Relaxed point defects in Ge3N4 (Fd-3m)

Each is one defect in a periodic cell, named by the atoms that it adds and removes. Nearby atoms may have rearranged, and its site needn't be the most stable one. Unless it was free, the lattice is the bulk crystal's, which may come from another functional.

Ge in place of one N atom (Ge37N47, charge +2, atomic moments summing to 0.8 μB), loosely relaxed in r2SCAN:
84
Lattice="-8.215 -4.1075 4.1075 -4.1075 4.1075 8.215 -4.1075 8.215 -4.1075" pbc="T T T"
Ge -4.136 6.136 -2.032
N -6.143 6.207 -1.954
N -10.214 4.01 -0.111
N -4.174 6.234 -0.053
N -6.094 8.145 -0.078
Ge -2.109 2.05 -0.031
Ge -8.235 4.135 0.016
Ge -6.153 6.174 0.008
N -4.074 1.977 0.065
N -6.249 4.201 0.086
N -8.203 6.118 0.133
Ge -11.533 4.917 0.809
Ge -7.204 1.027 1.023
Ge -7.124 9.279 0.982
N -4.087 0.043 1.979
N -2.186 1.947 1.957
N -10.34 2.009 1.994
Ge -4.14 2.032 2.043
Ge -6.15 4.113 2.046
N -8.192 4.231 2.014
N -6.176 6.108 1.993
N -8.278 -0.061 2.127
Ge -10.249 0.027 2.081
Ge -2.115 -0.039 2.052
N -6.124 2.132 2.106
N -12.484 3.94 2.088
N -4.182 4.027 2.116
Ge -8.061 6.21 2.104
Ge -9.977 8.457 2.068
N -8.134 8.184 2.154
Ge -11.005 6.458 2.339
Ge -5.171 -1.033 3.084
Ge -9.257 3.082 3.1
Ge -5.113 7.224 3.087
N -8.378 -2.025 3.935
N -10.213 -0.072 4.046
N -4.191 2.106 4.034
N -6.107 4.028 4.027
N -12.321 6.111 4.028
Ge -8.222 -0.036 4.116
Ge -6.197 2.064 4.06
Ge -12.322 4.118 4.078
Ge -4.139 4.101 4.105
N -8.148 6.268 4.068
N -10.112 8.231 4.118
N -6.23 0.081 4.186
N -8.16 1.96 4.199
N -10.328 4.191 4.2
Ge -8.137 8.274 4.164
N -6.187 8.315 4.198
N -8.129 10.231 4.173
Ge -9.992 6.187 4.35
Ge -11.307 1.018 5.134
Ge -11.302 9.249 5.149
Ge -7.143 5.1 5.166
N -8.218 -0.089 6.105
N -6.236 2.047 6.085
N -12.252 4.211 6.071
N -4.061 4.166 6.087
N -8.132 8.29 6.131
Ge -8.228 2.043 6.168
N -10.203 2.088 6.235
N -8.295 4.028 6.22
Ge -10.292 4.062 6.183
N -10.326 6.104 6.163
N -14.273 6.237 6.195
Ge -12.311 6.187 6.17
N -6.121 6.237 6.21
N -12.398 8.151 6.223
Ge -9.442 -1.029 7.182
Ge -5.139 3.11 7.203
Ge -9.235 7.225 7.242
N -8.298 2.091 8.131
N -10.225 4.027 8.146
N -12.38 6.252 8.15
Ge -10.285 2.051 8.228
Ge -8.243 4.091 8.208
Ge -14.349 6.166 8.219
N -10.399 0.082 8.296
N -12.272 1.993 8.267
N -6.266 4.161 8.278
N -10.358 1.978 10.207
Ge -12.362 2.059 10.228
Ge -10.28 -0.003 10.252

Ge in place of one N atom (Ge37N47, charge +4, atomic moments summing to 0.8 μB), loosely relaxed in r2SCAN:
84
Lattice="-8.215 -4.1075 4.1075 -4.1075 4.1075 8.215 -4.1075 8.215 -4.1075" pbc="T T T"
Ge -4.129 6.12 -2.038
N -6.133 6.196 -1.973
N -10.191 3.99 -0.121
N -4.161 6.235 -0.062
N -6.081 8.144 -0.081
Ge -2.112 2.054 -0.023
Ge -8.213 4.127 0.018
Ge -6.14 6.165 0.003
N -4.067 1.981 0.082
N -6.237 4.199 0.092
N -8.186 6.106 0.128
Ge -11.569 4.82 0.714
Ge -7.191 1.022 1.038
Ge -7.139 9.267 0.977
N -4.088 0.042 1.996
N -10.342 2.005 1.993
N -2.178 1.953 1.973
Ge -6.138 4.112 2.05
N -8.181 4.23 2.006
N -6.161 6.112 1.991
N -8.27 -0.063 2.139
Ge -10.247 0.022 2.081
Ge -2.121 -0.039 2.054
Ge -4.136 2.036 2.057
N -6.119 2.123 2.125
N -12.472 3.947 2.08
N -4.175 4.031 2.125
Ge -8.033 6.192 2.084
N -8.193 8.158 2.141
Ge -11.22 6.419 2.3
Ge -5.162 -1.045 3.102
Ge -9.254 3.098 3.08
Ge -5.099 7.219 3.087
N -8.363 -2.03 3.955
N -4.196 2.111 4.045
N -6.107 4.043 4.029
N -12.249 6.112 3.973
N -8.203 6.263 4.04
N -10.201 -0.074 4.055
Ge -8.226 -0.009 4.106
Ge -6.192 2.085 4.068
Ge -12.319 4.103 4.091
Ge -4.141 4.114 4.11
N -10.143 8.169 4.051
Ge -8.12 8.251 4.139
N -8.159 1.974 4.203
N -10.328 4.264 4.155
N -6.184 8.303 4.19
N -8.14 10.217 4.161
N -6.235 0.046 4.261
Ge -10.032 6.206 4.402
Ge -11.303 1.018 5.137
Ge -11.326 9.249 5.142
Ge -7.147 5.118 5.158
N -8.154 -0.134 6.107
N -6.25 2.084 6.09
N -12.238 4.214 6.065
N -4.051 4.173 6.097
N -8.14 8.276 6.111
Ge -5.917 0.292 6.19
N -10.191 2.102 6.223
Ge -8.229 2.126 6.153
Ge -10.289 4.081 6.198
N -8.304 4.068 6.222
N -10.332 6.114 6.199
N -14.267 6.22 6.181
Ge -12.308 6.17 6.237
N -6.113 6.242 6.214
N -12.39 8.132 6.218
Ge -9.463 -1.011 7.199
Ge -5.144 3.125 7.203
Ge -9.221 7.229 7.261
N -8.294 2.094 8.115
Ge -10.28 2.063 8.233
N -10.219 4.031 8.153
Ge -8.245 4.106 8.225
Ge -14.346 6.148 8.22
N -12.379 6.244 8.174
N -10.397 0.094 8.3
N -12.259 1.999 8.27
N -6.266 4.172 8.287
Ge -10.27 -0.009 10.245
N -10.348 1.977 10.215
Ge -12.349 2.065 10.225

Ge in place of one N atom (Ge37N47, charge -2, atomic moments summing to 0.7 μB), loosely relaxed in r2SCAN:
84
Lattice="-8.215 -4.1075 4.1075 -4.1075 4.1075 8.215 -4.1075 8.215 -4.1075" pbc="T T T"
Ge -4.124 6.14 -2.034
N -6.104 6.213 -1.985
Ge -6.187 8.193 -2.033
N -10.15 3.954 -0.161
N -6.108 8.141 -0.056
Ge -2.076 2.081 -0.019
Ge -8.209 4.116 0.001
N -8.09 6.09 -0.012
Ge -6.157 6.161 -0.02
N -4.182 6.214 -0.044
N -4.042 1.998 0.066
N -6.214 4.175 0.061
Ge -11.633 4.797 0.687
Ge -7.177 1.038 1.025
Ge -7.168 9.251 1.024
N -4.04 0.07 1.989
N -10.338 2.003 1.982
N -2.111 1.988 1.981
N -8.082 4.093 1.984
Ge -6.147 4.086 2.04
Ge -10.347 6.094 1.972
N -6.202 6.089 1.985
Ge -10.257 0.022 2.063
N -8.279 -0.037 2.106
N -6.057 2.123 2.1
Ge -4.088 2.051 2.062
N -4.163 4.042 2.123
Ge -8.125 6.189 2.078
N -8.206 8.219 2.149
N -12.481 3.954 2.17
Ge -5.129 -1.019 3.092
Ge -9.235 3.09 3.085
Ge -5.125 7.198 3.088
N -8.369 -1.93 3.95
N -10.213 -0.037 4.041
N -4.159 2.127 4.036
N -6.086 4.043 4.039
Ge -8.199 0.014 4.121
N -6.221 0.134 4.098
Ge -6.155 2.068 4.093
Ge -12.319 4.115 4.111
Ge -4.102 4.109 4.103
N -8.214 6.251 4.105
N -10.17 8.219 4.113
Ge -8.195 8.221 4.125
N -8.138 2.002 4.181
N -10.336 4.094 4.238
N -12.332 6.09 4.229
Ge -10.243 6.189 4.194
N -6.201 8.285 4.186
N -8.128 10.186 4.192
Ge -11.295 1.037 5.142
Ge -7.174 5.138 5.145
Ge -11.296 9.251 5.152
N -8.221 0.134 6.099
N -6.213 2.033 6.106
N -12.258 4.175 6.106
N -4.034 4.183 6.063
N -10.335 6.089 6.117
Ge -14.353 8.193 6.133
N -8.134 8.285 6.118
Ge -6.118 0.108 6.202
Ge -8.227 2.068 6.165
N -8.281 4.043 6.234
Ge -10.279 4.086 6.173
N -14.305 6.213 6.216
Ge -12.34 6.162 6.163
N -6.105 6.241 6.215
N -12.376 8.141 6.212
N -10.219 2.123 6.262
Ge -9.227 -1.019 7.19
Ge -5.083 3.126 7.237
Ge -9.232 7.198 7.194
N -12.364 6.214 8.138
Ge -10.257 2.051 8.232
N -8.283 2.128 8.16
N -10.196 4.042 8.157
Ge -8.217 4.109 8.218
Ge -14.354 6.14 8.196
N -10.331 0.07 8.279
N -12.253 1.998 8.278
N -6.256 4.183 8.286
N -10.339 1.987 10.209
Ge -12.339 2.081 10.244
